Relaxed structures: Fm-3m Au(111) on I4/m Ti4O5(100)

11 cells of Au(111) on 3 of Ti4O5(100), with [2-31] along [01-1]; the film is strained by +3.9% and −2.0% in the plane and −1.2% along its normal. The learned potential PET-MAD placed the film on the substrate, for up to three pairs of terminations. DFT then relaxed up to 6 Å on each side of the interface, with the rest of the substrate held and the rest of the film rigid, and the same atoms of each slab alone.

The interface (55 Au, 60 O and 48 Ti atoms), relaxed in r2SCAN+rVV10:
163
Lattice="4.1433 6.5905 0 -8.2865 6.5905 0 0 0 38.4" pbc="T T F"
O -4.154 6.393 7.252
O -0.011 6.393 7.252
O -4.154 12.983 7.252
O -2.076 4.443 7.687
O 2.067 4.443 7.687
O -2.076 11.034 7.687
Ti -4.15 4.641 7.852
Ti -0.007 4.641 7.852
Ti -4.15 11.231 7.852
O -0.002 2.63 8.192
O -4.145 9.22 8.192
O -0.002 9.22 8.192
Ti -2.074 2.627 8.543
Ti -6.217 9.217 8.543
Ti -2.074 9.217 8.543
Ti -0.004 0.728 8.798
Ti -4.148 7.319 8.798
Ti -0.004 7.319 8.798
O -6.221 7.216 9.082
O -2.077 7.216 9.082
O 2.066 7.216 9.082
Ti -6.219 5.144 9.697
Ti -2.076 5.144 9.697
Ti 2.067 5.144 9.697
O -4.148 5.324 9.688
O -0.005 5.324 9.688
O -4.148 11.915 9.688
O -2.074 3.25 10.335
O -6.217 9.84 10.335
O -2.074 9.84 10.335
O -0.001 1.234 10.908
O -4.144 7.824 10.908
O -0.001 7.824 10.908
Ti -6.216 7.981 11.078
Ti -2.073 7.981 11.078
Ti 2.07 7.981 11.078
Ti -4.139 5.874 11.745
Ti 0.004 5.874 11.745
O -6.211 6.01 11.662
O -2.068 6.01 11.662
O 2.076 6.01 11.662
Ti -4.139 12.464 11.745
Ti -2.074 4.013 12.181
Ti 2.069 4.013 12.181
Ti -2.074 10.603 12.181
O -4.143 3.894 12.372
O 0 3.894 12.372
O -4.143 10.485 12.372
Ti 0 1.87 12.911
Ti -4.143 8.461 12.911
Ti 0 8.461 12.911
O -2.072 2.041 13.028
O -6.215 8.631 13.028
O -2.072 8.631 13.028
O 0 0 13.627
O -4.143 6.59 13.627
O 0 6.59 13.627
O -2.072 4.55 14.226
O 2.072 4.55 14.226
O -2.072 11.14 14.226
Ti -4.148 4.744 14.305
Ti -0.008 4.749 14.288
Ti -4.141 11.333 14.276
O 0.001 2.721 14.853
O -4.137 9.315 14.862
O 0.003 9.314 14.852
Ti -2.074 2.571 15.06
Ti -6.212 9.17 15.072
Ti -2.061 9.173 15.087
Ti 0.018 0.759 15.545
O -6.2 7.149 15.546
O -2.078 7.143 15.574
O 2.08 7.144 15.562
Ti -4.138 7.36 15.565
Ti -0.015 7.369 15.571
Ti -2.07 5.142 16.184
Ti -6.194 5.191 16.177
Ti 2.068 5.225 16.209
O -4.137 5.399 16.303
O -0.016 5.407 16.288
O -4.134 11.971 16.265
O -2.08 3.388 16.879
O 2.055 3.377 16.922
O -2.034 9.978 16.949
Ti -2.031 8.078 17.449
Ti 2.048 8.149 17.428
Ti -6.211 8.065 17.452
O -0.025 1.246 17.581
O -4.117 7.851 17.615
O 0.011 7.854 17.668
O -2.069 5.904 18.098
O -6.234 6.025 18.123
O 2.07 6.049 18.193
Ti -4.194 5.851 18.417
Ti 0.052 5.855 18.393
Ti -4.188 12.41 18.352
O -0.035 3.973 18.767
O -4.123 10.535 18.777
O -4.072 3.965 18.874
Ti 2.07 4.05 18.876
Ti -2.033 10.646 18.936
O -2.031 2.289 19.268
O -2.081 8.697 19.339
O -6.184 8.675 19.383
Ti 0.071 2.162 19.453
Ti -2.029 4.269 19.465
Ti -4.15 8.68 19.579
Ti 0.047 8.769 19.66
Au -0.721 6.205 21.041
Au -3.587 6.436 21.032
Au 4.055 6.501 21.01
Au -5.973 5.052 21.43
Au 1.824 4.755 21.468
Au 1.556 7.605 21.823
Au -0.226 2.865 21.911
Au -2.942 3.838 21.881
Au -5.936 7.915 21.878
Au -3.992 9.967 21.865
Au -1.257 8.91 21.972
Au -2.423 5.709 23.884
Au 2.482 6.102 24.044
Au 0.562 1.24 24.075
Au 0.134 4.509 24.096
Au -5.051 6.654 24.112
Au -0.192 7.372 24.087
Au -2.927 8.56 24.142
Au -5.613 9.781 24.108
Au -3.215 11.548 24.083
Au -2.011 2.552 24.188
Au -4.687 3.841 24.162
Au -1.131 1.153 26.429
Au 1.129 2.951 26.429
Au -1.507 4.149 26.429
Au -4.144 5.347 26.429
Au 0.753 5.946 26.429
Au -6.78 6.545 26.429
Au -1.884 7.145 26.429
Au -4.52 8.343 26.429
Au 0.376 8.942 26.429
Au -2.26 10.14 26.429
Au -4.897 11.338 26.429
Au -0.521 2.747 28.767
Au -3.157 3.946 28.767
Au 1.739 4.545 28.767
Au -5.794 5.144 28.767
Au -0.897 5.743 28.767
Au -3.534 6.941 28.767
Au 1.363 7.541 28.767
Au -6.17 8.14 28.767
Au -1.274 8.739 28.767
Au -3.91 9.937 28.767
Au -4.287 12.933 28.767
Au 0.467 1.351 31.158
Au -2.169 2.55 31.158
Au 0.091 4.347 31.158
Au -2.546 5.545 31.158
Au 2.351 6.144 31.158
Au -5.182 6.743 31.158
Au -0.286 7.343 31.158
Au -2.922 8.541 31.158
Au -5.559 9.739 31.158
Au -0.663 10.338 31.158
Au -3.299 11.537 31.158

The strained slab of Fm-3m Au(111) alone (55 Au atoms), relaxed in r2SCAN+rVV10:
55
Lattice="4.1433 6.5905 0 -8.2865 6.5905 0 0 0 23.04" pbc="T T F"
Au -0.366 2.785 6.83
Au -3.003 3.981 6.83
Au 1.893 4.583 6.831
Au -5.64 5.179 6.83
Au -0.743 5.78 6.83
Au -3.381 6.977 6.83
Au 1.516 7.58 6.83
Au -6.016 8.175 6.83
Au -1.122 8.776 6.83
Au -3.758 9.973 6.83
Au -4.133 12.97 6.831
Au 0.588 1.389 9.194
Au -2.049 2.587 9.194
Au -4.686 3.784 9.194
Au 0.211 4.384 9.194
Au -2.426 5.582 9.194
Au 2.47 6.182 9.194
Au -5.063 6.78 9.194
Au -0.166 7.38 9.194
Au -2.803 8.577 9.194
Au -5.439 9.776 9.194
Au -3.179 11.573 9.194
Au -1.08 1.189 11.52
Au 1.18 2.987 11.52
Au -1.456 4.185 11.52
Au -4.093 5.383 11.52
Au 0.804 5.982 11.52
Au -6.729 6.582 11.52
Au -1.833 7.181 11.52
Au -4.469 8.379 11.52
Au 0.427 8.978 11.52
Au -2.21 10.176 11.52
Au -4.846 11.375 11.52
Au -0.47 2.784 13.858
Au -3.106 3.982 13.858
Au 1.79 4.581 13.858
Au -5.743 5.18 13.858
Au -0.846 5.779 13.858
Au -3.483 6.978 13.858
Au 1.414 7.577 13.858
Au -6.12 8.176 13.858
Au -1.223 8.775 13.858
Au -3.859 9.973 13.858
Au -4.236 12.969 13.858
Au 0.518 1.387 16.249
Au -2.118 2.586 16.249
Au -4.755 3.784 16.249
Au 0.142 4.383 16.249
Au -2.495 5.581 16.249
Au 2.402 6.181 16.249
Au -5.131 6.78 16.249
Au -0.235 7.379 16.249
Au -2.871 8.577 16.249
Au -5.508 9.775 16.249
Au -3.248 11.573 16.249

The interface (55 Au, 60 O and 48 Ti atoms), relaxed in r2SCAN+rVV10:
163
Lattice="4.1433 6.5905 0 -8.2865 6.5905 0 0 0 38.4" pbc="T T F"
O -6.218 6.991 7.123
O -2.074 6.991 7.123
O 2.069 6.991 7.123
Ti -0.006 0.382 7.378
Ti -4.15 6.973 7.378
Ti -0.006 6.973 7.378
O -4.16 5.044 7.617
O -0.017 5.044 7.617
O -4.16 11.634 7.617
Ti -6.231 4.974 7.921
Ti -2.087 4.974 7.921
Ti 2.056 4.974 7.921
O -2.082 3.113 8.397
O -6.226 9.703 8.397
O -2.082 9.703 8.397
Ti -6.217 7.903 8.996
Ti -2.074 7.903 8.996
Ti 2.069 7.903 8.996
O 0 1.316 9.111
O -4.144 7.906 9.111
O 0 7.907 9.111
Ti -4.132 5.826 9.643
Ti 0.011 5.826 9.643
Ti -4.132 12.417 9.643
O -6.203 5.963 9.761
O -2.06 5.963 9.761
O 2.083 5.963 9.761
Ti -2.079 3.972 10.224
Ti 2.065 3.972 10.224
Ti -2.079 10.562 10.224
O -4.148 3.885 10.476
O -0.005 3.885 10.476
O -4.148 10.475 10.476
O -2.074 2.007 11.026
O -6.217 8.598 11.026
O -2.074 8.598 11.026
Ti 0 1.8 11.094
Ti -4.143 8.391 11.094
Ti 0 8.391 11.094
O -4.143 6.523 11.66
O 0 6.523 11.66
O -4.143 13.113 11.66
O -2.072 4.55 12.287
O 2.072 4.55 12.287
O -2.072 11.14 12.287
Ti -4.143 4.72 12.404
Ti 0 4.72 12.404
Ti -4.143 11.311 12.404
O 0 2.696 12.943
O -4.143 9.287 12.943
O 0 9.287 12.943
Ti -2.072 2.579 13.113
Ti -6.215 9.17 13.113
Ti -2.072 9.17 13.113
Ti 0 0.716 13.558
Ti -4.143 7.306 13.558
Ti 0 7.306 13.558
O -6.215 7.189 13.729
O -2.072 7.189 13.729
O 2.072 7.189 13.729
Ti -6.196 5.186 14.241
Ti -2.127 5.18 14.239
Ti 2.054 5.176 14.262
O -0.03 5.295 14.341
O -4.144 11.896 14.347
O -4.159 5.345 14.396
O -2.096 3.312 14.964
O 2.064 3.316 14.973
O -2.055 9.91 14.961
O -4.135 7.901 15.605
O -0.003 1.266 15.657
O 0.002 7.834 15.651
Ti 2.066 8.05 15.726
Ti -6.209 8.055 15.726
Ti -2.068 8.053 15.706
O -6.195 6.01 16.196
O -2.103 5.984 16.191
O 2.061 5.987 16.196
Ti -0.027 5.799 16.293
Ti -4.126 12.427 16.303
Ti -4.149 5.97 16.484
Ti -2.103 10.615 16.832
O 0 3.891 16.881
Ti -2.05 3.987 16.852
Ti 2.051 4.009 16.882
O -4.166 10.548 16.923
O -4.15 3.942 17.029
Ti -4.165 8.529 17.596
Ti -0.024 1.908 17.663
Ti -0.007 8.403 17.672
O -6.235 8.664 17.74
O -2.072 8.678 17.7
O -2.099 2.054 17.759
O -0.041 6.534 18.129
O -4.142 13.156 18.105
O -4.137 6.789 18.324
O -2.087 4.632 18.747
O -2.043 11.224 18.741
O 2.002 4.62 18.814
Ti -4.151 4.985 18.902
O -0.058 3.018 19.257
O -0.02 9.445 19.349
O -4.122 9.64 19.304
Ti -0.048 5.005 19.444
Ti -3.983 11.662 19.417
Ti -2.127 2.921 19.738
Ti -2.093 9.444 19.667
Ti -6.194 9.497 19.685
Au -7.058 7.01 21.203
Au -4.357 5.803 21.568
Au 0.446 6.577 21.556
Au 3.022 5.227 21.737
Au -2.169 7.718 21.676
Au -1.348 1.515 21.813
Au -1.723 4.732 21.766
Au -4.872 8.645 21.909
Au -2.569 10.787 21.885
Au 0.844 3.436 21.963
Au 0.169 9.516 21.986
Au -1.179 6.271 24.149
Au -0.854 3.234 24.202
Au -3.44 4.521 24.199
Au 1.418 5.079 24.202
Au -6.081 5.671 24.188
Au 3.732 6.768 24.163
Au -3.801 7.402 24.182
Au 1.076 7.991 24.187
Au -6.509 8.565 24.216
Au -1.596 9.255 24.191
Au -4.252 10.417 24.172
Au 0.126 1.826 26.513
Au -2.511 3.024 26.513
Au -5.148 4.223 26.513
Au -0.251 4.822 26.513
Au -2.888 6.02 26.513
Au 2.009 6.619 26.513
Au -5.524 7.218 26.513
Au -0.628 7.817 26.513
Au -3.264 9.016 26.513
Au -5.901 10.214 26.513
Au -3.641 12.011 26.513
Au -1.524 1.623 28.851
Au 0.736 3.42 28.851
Au -1.901 4.619 28.851
Au 2.996 5.218 28.851
Au -4.538 5.817 28.851
Au 0.359 6.416 28.851
Au -7.174 7.015 28.851
Au -2.278 7.614 28.851
Au -4.914 8.813 28.851
Au -0.018 9.412 28.851
Au -2.654 10.61 28.851
Au -0.913 3.223 31.242
Au -3.549 4.421 31.242
Au 1.347 5.02 31.242
Au -6.186 5.619 31.242
Au -1.29 6.218 31.242
Au 3.607 6.817 31.242
Au -3.926 7.416 31.242
Au 0.97 8.015 31.242
Au -6.563 8.615 31.242
Au -1.666 9.214 31.242
Au -4.303 10.412 31.242

The interface (55 Au, 60 O and 48 Ti atoms), relaxed in r2SCAN+rVV10:
163
Lattice="4.1433 6.5905 0 -8.2865 6.5905 0 0 0 38.4" pbc="T T F"
O -2.321 4.513 7.171
O 1.822 4.513 7.171
O -2.321 11.104 7.171
Ti -4.436 4.612 7.525
Ti -0.293 4.612 7.525
Ti -4.436 11.202 7.525
O -0.178 2.59 7.82
O -4.321 9.181 7.82
O -0.178 9.181 7.82
Ti -2.221 2.771 8.17
Ti -6.365 9.362 8.17
Ti -2.221 9.362 8.17
Ti -0.198 0.749 8.637
O -6.416 7.338 8.634
Ti -4.342 7.339 8.637
O -2.273 7.338 8.634
Ti -0.198 7.339 8.637
O 1.871 7.338 8.634
Ti -6.249 5.277 9.158
Ti -2.106 5.277 9.158
Ti 2.037 5.277 9.158
O -4.184 5.342 9.389
O -0.041 5.342 9.389
O -4.184 11.932 9.389
O -2.225 3.343 9.979
O 1.918 3.343 9.979
O -2.225 9.934 9.979
O -0.224 1.314 10.584
O -4.368 7.905 10.584
O -0.224 7.905 10.584
Ti -6.458 7.997 10.719
Ti -2.314 7.997 10.719
Ti 1.829 7.996 10.719
O -6.246 5.955 11.225
O -2.102 5.955 11.225
O 2.041 5.955 11.225
Ti -4.158 5.976 11.38
Ti -0.015 5.976 11.38
Ti -4.158 12.567 11.38
Ti -2.176 3.962 11.845
Ti 1.967 3.962 11.845
Ti -2.176 10.553 11.845
O -4.229 3.96 12.018
O -0.085 3.96 12.018
O -4.229 10.55 12.018
Ti 0 1.87 12.563
Ti -4.143 8.461 12.563
Ti 0 8.461 12.563
O -2.072 2.041 12.68
O -6.215 8.631 12.68
O -2.072 8.631 12.68
O 0 0 13.279
O -4.143 6.59 13.279
O 0 6.59 13.279
O -2.072 4.55 13.878
O 2.072 4.55 13.878
O -2.072 11.14 13.878
Ti -4.143 4.72 13.995
Ti 0 4.72 13.995
Ti -4.143 11.311 13.995
O -0.015 2.719 14.526
O -4.161 9.308 14.524
O -0.013 9.309 14.524
Ti -2.091 2.596 14.748
Ti -6.235 9.188 14.749
Ti -2.093 9.166 14.731
Ti 0.006 0.755 15.18
O -2.073 7.148 15.224
O -6.203 7.166 15.229
O 2.068 7.161 15.247
Ti -4.133 7.338 15.169
Ti -0.012 7.345 15.175
Ti -6.227 5.2 15.814
Ti -2.101 5.165 15.821
Ti 2.052 5.174 15.819
O -4.158 5.379 15.977
O -0.02 5.383 15.976
O -4.159 11.978 15.979
O -2.09 3.38 16.629
O 2.055 3.391 16.625
O -2.089 9.969 16.59
Ti -6.221 8.085 17.137
Ti -2.098 8.064 17.133
Ti 2.059 8.071 17.146
O -0.011 1.301 17.213
O -4.159 7.848 17.165
O -0.016 7.879 17.201
O -6.219 5.981 17.762
O -2.091 5.977 17.761
O 2.055 5.981 17.771
Ti -4.159 5.895 18.105
Ti -0.02 5.859 18.06
Ti -4.153 12.434 18.061
Ti -2.12 10.568 18.514
O -4.189 3.951 18.611
Ti -2.103 4.028 18.636
O -0.021 3.959 18.608
Ti 2.068 4.041 18.646
O -4.167 10.503 18.56
O -2.103 8.664 19.046
O -2.092 2.084 19.096
O -6.191 8.712 19.069
Ti -0.008 2.059 19.354
Ti 0.009 8.665 19.408
O 0.055 0.21 19.566
O -0.015 6.798 19.565
O -4.144 6.854 19.573
Ti -4.14 8.751 19.629
Au -2.334 4.364 21.405
Au 2.481 4.632 21.368
Au -3.036 10.294 21.573
Au 0.185 2.968 21.762
Au -4.959 5.458 21.852
Au -0.018 5.905 21.897
Au 2.174 7.721 21.933
Au -0.375 9.15 21.861
Au -7.605 6.552 21.954
Au -2.577 7.274 21.951
Au -5.312 8.436 21.981
Au -1.389 2.822 24.193
Au -3.958 4.045 24.201
Au 0.923 4.546 24.161
Au -1.722 5.749 24.178
Au 3.112 6.343 24.2
Au -4.362 7.009 24.22
Au 0.474 7.618 24.193
Au -7.047 8.224 24.206
Au -2.117 8.882 24.198
Au -4.735 10.056 24.191
Au -2.481 11.781 24.194
Au -0.413 1.405 26.516
Au -3.049 2.603 26.516
Au 1.847 3.202 26.516
Au -0.789 4.4 26.516
Au -3.426 5.598 26.516
Au 1.471 6.197 26.516
Au -6.062 6.797 26.516
Au -1.166 7.396 26.516
Au -3.803 8.594 26.516
Au -1.542 10.392 26.516
Au -4.179 11.59 26.516
Au 0.197 2.999 28.854
Au -2.439 4.197 28.854
Au 2.457 4.796 28.854
Au -5.076 5.395 28.854
Au -0.179 5.994 28.854
Au -7.713 6.594 28.854
Au -2.816 7.193 28.854
Au 2.081 7.792 28.854
Au -5.452 8.391 28.854
Au -0.556 8.99 28.854
Au -3.192 10.188 28.854
Au -1.451 2.801 31.245
Au -4.088 3.999 31.245
Au 0.809 4.598 31.245
Au -1.828 5.796 31.245
Au 3.069 6.396 31.245
Au -4.464 6.995 31.245
Au 0.432 7.594 31.245
Au -7.101 8.193 31.245
Au -2.204 8.792 31.245
Au -4.841 9.99 31.245
Au -2.581 11.788 31.245

The slab of I4/m Ti4O5(100) alone (60 O and 48 Ti atoms), relaxed in r2SCAN+rVV10:
108
Lattice="4.1433 6.5905 0 -8.2865 6.5905 0 0 0 25.6" pbc="T T F"
O -2.321 4.513 6.541
O 1.822 4.513 6.541
O -2.321 11.104 6.541
Ti -4.436 4.612 6.894
Ti -0.293 4.612 6.894
Ti -4.436 11.202 6.894
O -0.178 2.59 7.19
O -4.321 9.181 7.19
O -0.178 9.181 7.19
Ti -2.221 2.771 7.54
Ti -6.365 9.362 7.54
Ti -2.221 9.362 7.54
Ti -0.198 0.749 8.007
O -6.416 7.338 8.004
Ti -4.342 7.339 8.007
O -2.273 7.338 8.004
Ti -0.198 7.339 8.007
O 1.871 7.338 8.004
Ti -6.249 5.277 8.528
Ti -2.106 5.277 8.528
Ti 2.037 5.277 8.528
O -4.184 5.342 8.758
O -0.041 5.342 8.758
O -4.184 11.932 8.758
O -2.225 3.343 9.349
O 1.918 3.343 9.349
O -2.225 9.934 9.349
O -0.224 1.314 9.954
O -4.368 7.905 9.954
O -0.224 7.905 9.954
Ti -6.458 7.997 10.088
Ti -2.314 7.997 10.088
Ti 1.829 7.996 10.088
O -6.246 5.955 10.595
O -2.102 5.955 10.595
O 2.041 5.955 10.595
Ti -4.158 5.976 10.75
Ti -0.015 5.976 10.75
Ti -4.158 12.567 10.75
Ti -2.176 3.962 11.215
Ti 1.967 3.962 11.215
Ti -2.176 10.553 11.215
O -4.229 3.96 11.387
O -0.085 3.96 11.387
O -4.229 10.55 11.387
Ti 0 1.87 11.933
Ti -4.143 8.461 11.933
Ti 0 8.461 11.933
O -2.072 2.041 12.05
O -6.215 8.631 12.05
O -2.072 8.631 12.05
O 0 0 12.649
O -4.143 6.59 12.649
O 0 6.59 12.649
O -2.072 4.55 13.248
O 2.072 4.55 13.248
O -2.072 11.14 13.248
Ti -4.143 4.72 13.365
Ti 0 4.72 13.365
Ti -4.143 11.311 13.365
O -0.119 2.699 13.88
O -4.266 9.293 13.882
O -0.113 9.28 13.879
Ti -2.212 2.567 14.036
Ti -6.361 9.15 14.034
Ti -2.222 9.151 14.022
Ti 0.051 0.712 14.5
Ti -4.098 7.308 14.5
Ti 0.051 7.284 14.509
O -6.19 7.205 14.672
O -2.051 7.216 14.693
O 2.103 7.21 14.669
Ti -6.34 5.218 15.185
Ti -2.19 5.207 15.2
Ti 1.939 5.224 15.18
O -0.103 5.349 15.368
O -4.238 5.366 15.358
O -4.243 11.953 15.36
O -2.142 3.309 15.891
O 2.007 3.322 15.88
O -2.135 9.912 15.87
O -0.07 1.251 16.558
O -4.214 7.844 16.565
O -0.068 7.842 16.567
Ti 1.998 8.041 16.651
Ti -6.292 8.053 16.651
Ti -2.147 8.069 16.672
O -6.275 5.959 17.154
O -2.128 5.979 17.17
O 2.005 5.969 17.158
Ti -4.178 5.822 17.441
Ti -0.055 5.819 17.445
Ti -4.196 12.408 17.435
Ti -2.157 3.939 17.716
Ti 1.989 3.925 17.714
Ti -2.156 10.496 17.718
O -4.216 3.943 18.071
O -0.07 3.94 18.074
O -4.213 10.533 18.075
Ti 0.006 1.936 18.422
Ti -4.125 8.531 18.43
Ti -0.023 8.53 18.43
O -2.112 2.146 18.617
O -6.242 8.733 18.629
O -2.1 8.729 18.667
O -0.046 0.166 18.985
O -4.178 6.753 18.989
O -0.04 6.757 18.993
